Relaxed surfaces of ThMo2O8 (P4/mcc)

Miller indices refer to the conventional cell with roughly a = 6.5 Å, c = 19.2 Å. A slab's termination, or an adsorbate's site, needn't be the most stable one. Unless it was free, the lattice is the bulk crystal's, which may come from another functional.

A (102) slab (16 Mo, 64 O and 8 Th atoms), relaxed in r2SCAN:
88
Lattice="6.5351 0 0 0 23.2013 0 0 0 27.12" pbc="T T F"
O 6.404 4.409 7.602
O 3.339 10.253 7.583
O 0.131 16.01 7.602
O 3.196 21.854 7.583
Mo 0.041 4.441 9.273
Mo 3.233 10.263 9.26
Mo 6.494 16.042 9.273
Mo 3.302 21.863 9.26
O 1.46 5.499 9.654
O 1.75 11.201 9.713
O 5.075 17.099 9.654
O 4.785 22.802 9.713
O 0.327 2.74 9.823
O 3.076 8.548 9.804
O 6.208 14.34 9.823
O 3.459 20.149 9.804
O 4.728 11.072 9.897
O 1.807 22.672 9.897
O 5.048 5.132 9.962
O 1.487 16.732 9.962
Th 6.528 0.642 10.844
Th 3.265 6.407 10.825
Th 0.007 12.243 10.844
Th 3.27 18.008 10.825
O 5.254 7.678 11.234
O 1.282 19.279 11.234
O 4.597 2.033 11.26
O 1.938 13.634 11.26
O 2.816 4.226 11.747
O 3.719 15.827 11.747
O 0.204 10.045 11.803
O 6.331 21.646 11.803
O 1.89 1.505 12.017
O 1.472 7.431 11.971
O 4.645 13.106 12.017
O 5.064 19.032 11.971
Mo 3.261 2.597 12.248
Mo 6.521 8.354 12.237
Mo 3.274 14.198 12.248
Mo 0.014 19.955 12.237
O 6.051 0.782 13.188
O 3.748 6.413 13.172
O 0.484 12.383 13.188
O 2.787 18.013 13.172
O 3.748 2.619 13.948
O 6.051 8.249 13.932
O 2.787 14.219 13.948
O 0.484 19.85 13.932
Mo 6.521 0.677 14.883
Mo 3.261 6.434 14.872
Mo 0.014 12.278 14.883
Mo 3.274 18.035 14.872
O 1.472 1.6 15.149
O 1.89 7.526 15.103
O 5.064 13.201 15.149
O 4.645 19.127 15.103
O 6.331 10.587 15.317
O 0.204 22.188 15.317
O 2.816 4.805 15.373
O 3.719 16.406 15.373
O 5.254 1.353 15.886
O 4.597 6.998 15.86
O 1.282 12.954 15.886
O 1.938 18.599 15.86
Th 3.265 2.624 16.295
Th 6.528 8.389 16.276
Th 3.27 14.225 16.295
Th 0.007 19.99 16.276
O 5.048 3.9 17.158
O 1.807 9.56 17.223
O 1.487 15.5 17.158
O 4.728 21.161 17.223
O 3.076 0.483 17.316
O 0.327 6.292 17.297
O 3.459 12.084 17.316
O 6.208 17.892 17.297
O 4.785 9.431 17.407
O 1.75 21.031 17.407
O 1.46 3.533 17.466
O 5.075 15.133 17.466
Mo 0.041 4.59 17.847
Mo 6.494 16.191 17.847
Mo 3.302 10.369 17.86
Mo 3.233 21.97 17.86
O 6.404 4.622 19.518
O 3.196 10.379 19.537
O 0.131 16.223 19.518
O 3.339 21.98 19.537

A (203) slab (32 Mo, 128 O and 16 Th atoms), relaxed in r2SCAN with the first 120 atoms held:
176
Lattice="6.5351 0 0 0 43.0609 0 0 0 32.0483" pbc="T T F"
Th 0 2.583 12.03
O 4.622 4.042 12.238
O 2.762 20.178 12.174
O 2.762 6.258 12.396
O 1.347 9.313 12.369
Mo 0 10.452 12.384
Mo 3.268 31.982 12.384
O 1.913 33.112 12.423
O 6.056 36.247 12.416
O 1.347 38.454 12.59
Th 3.268 39.889 12.757
O 0.479 14.462 12.913
O 1.347 41.325 12.924
O 6.056 0.471 13.098
O 1.913 3.606 13.091
Mo 3.268 4.735 13.13
Mo 0 26.266 13.13
O 1.347 27.405 13.146
O 2.762 30.46 13.119
O 2.762 16.54 13.34
O 4.622 32.676 13.276
Th 0 34.135 13.484
O 3.773 8.669 13.628
O 1.913 35.594 13.693
Mo 3.268 20.473 13.838
O 5.188 40.865 13.823
Mo 0 42.004 13.838
O 4.622 21.603 13.878
O 0.479 24.738 13.871
O 3.773 37.81 13.85
O 5.188 26.945 14.045
O 6.056 10.746 14.056
Th 3.268 28.38 14.212
O 6.056 2.953 14.367
O 5.188 29.816 14.378
O 4.622 35.158 14.545
Mo 0 14.757 14.585
O 5.188 15.896 14.6
O 3.773 18.951 14.573
O 0.479 32.023 14.553
Mo 3.268 36.287 14.585
O 1.913 21.166 14.731
O 3.773 5.031 14.795
Th 0 22.626 14.939
O 4.622 24.085 15.147
O 2.762 40.22 15.083
Mo 3.268 8.964 15.293
O 1.913 10.093 15.332
O 6.056 13.229 15.325
O 2.762 26.3 15.305
O 1.347 29.356 15.278
Mo 0 30.495 15.293
O 1.347 15.436 15.5
O 0.479 42.298 15.511
Th 3.268 16.871 15.666
O 1.347 18.307 15.833
O 0.479 34.505 15.822
Mo 0 3.248 16.04
O 2.762 7.442 16.028
O 6.056 20.514 16.007
O 1.913 23.649 16
Mo 3.268 24.778 16.04
O 1.347 4.387 16.055
O 4.622 9.657 16.185
O 2.762 36.583 16.249
Th 0 11.117 16.394
O 3.773 28.711 16.538
O 1.913 12.576 16.602
O 5.188 17.847 16.732
Mo 0 18.986 16.748
Mo 3.268 40.516 16.748
O 0.479 1.719 16.78
O 3.773 14.791 16.759
O 4.622 41.645 16.787
O 5.188 3.927 16.954
O 6.056 30.789 16.965
Th 3.268 5.362 17.121
O 5.188 6.797 17.288
O 6.056 22.996 17.277
O 0.479 9.005 17.462
O 4.622 12.14 17.455
Mo 3.268 13.269 17.494
Mo 0 34.799 17.494
O 5.188 35.938 17.509
O 3.773 38.994 17.482
O 1.913 41.209 17.64
O 3.773 25.074 17.704
Th 0 42.668 17.848
O 2.762 17.202 17.992
O 4.622 1.067 18.056
O 2.762 3.282 18.214
O 1.347 6.338 18.187
Mo 0 7.476 18.202
Mo 3.268 29.007 18.202
O 1.913 30.136 18.242
O 6.056 33.271 18.235
O 0.479 19.28 18.42
O 1.347 35.478 18.409
Th 3.268 36.914 18.576
O 0.479 11.487 18.731
O 1.347 38.349 18.742
O 1.913 0.631 18.909
Mo 3.268 1.76 18.949
Mo 0 23.29 18.949
O 2.762 27.484 18.937
O 6.056 40.556 18.917
O 1.347 24.429 18.964
O 4.622 29.7 19.095
O 2.762 13.564 19.159
Th 0 31.159 19.303
O 1.913 32.619 19.511
O 5.188 37.889 19.642
Mo 3.268 17.498 19.657
O 4.622 18.627 19.696
O 0.479 21.762 19.689
O 3.773 34.834 19.669
Mo 0 39.028 19.657
O 6.056 7.771 19.874
O 5.188 23.969 19.863
Th 3.268 25.405 20.03
O 3.393 11.667 7.633
O 6.334 5.932 8.389
O 3.121 0.159 9.088
Mo 3.213 11.926 9.285
O 1.765 12.983 9.513
O 4.728 12.74 9.871
Mo 0.047 6.185 10.032
O 2.945 10.318 10.071
O 0.436 37.562 10.083
O 1.482 7.277 10.193
Mo 3.33 0.448 10.73
O 5.088 6.992 10.68
Th 0.014 14.028 10.69
O 0.353 4.565 10.783
O 1.709 15.567 10.752
O 3.75 31.725 10.778
O 4.79 1.501 10.915
O 3.53 17.718 10.884
O 1.832 1.298 11.323
Th 3.247 8.324 11.312
O 4.636 15.2 11.375
O 5.196 9.765 11.494
O 6.03 26.011 11.532
O 3.582 41.907 11.527
Mo 3.163 16.254 11.615
O 5.033 38.929 11.639
O 0.447 12.012 11.68
Mo 6.475 37.817 11.674
O 3.785 15.943 20.332
O 4.792 32.164 20.407
Mo 3.339 33.264 20.403
Mo 0.132 11.765 20.467
O 3.749 2.016 20.555
O 1.921 18.171 20.551
O 5.109 26.758 20.644
O 0.376 29.192 20.558
O 5.18 12.805 20.705
Th 0.021 19.65 20.741
O 1.501 26.471 21.145
O 6.334 10.294 21.196
O 1.58 12.448 21.341
O 2.944 23.391 21.254
Mo 0.066 27.562 21.298
O 0.505 39.283 21.256
Th 3.303 13.971 21.379
O 4.721 20.948 21.444
O 1.772 20.718 21.85
O 1.426 15.277 22.024
O 6.173 17.694 22.002
Mo 3.22 21.786 22.041
O 2.872 33.517 22.003
O 5.032 15.004 22.62
Mo 6.491 16.068 22.738
O 6.345 27.81 22.94
O 3.428 22.065 23.685
O 0.268 16.302 24.374
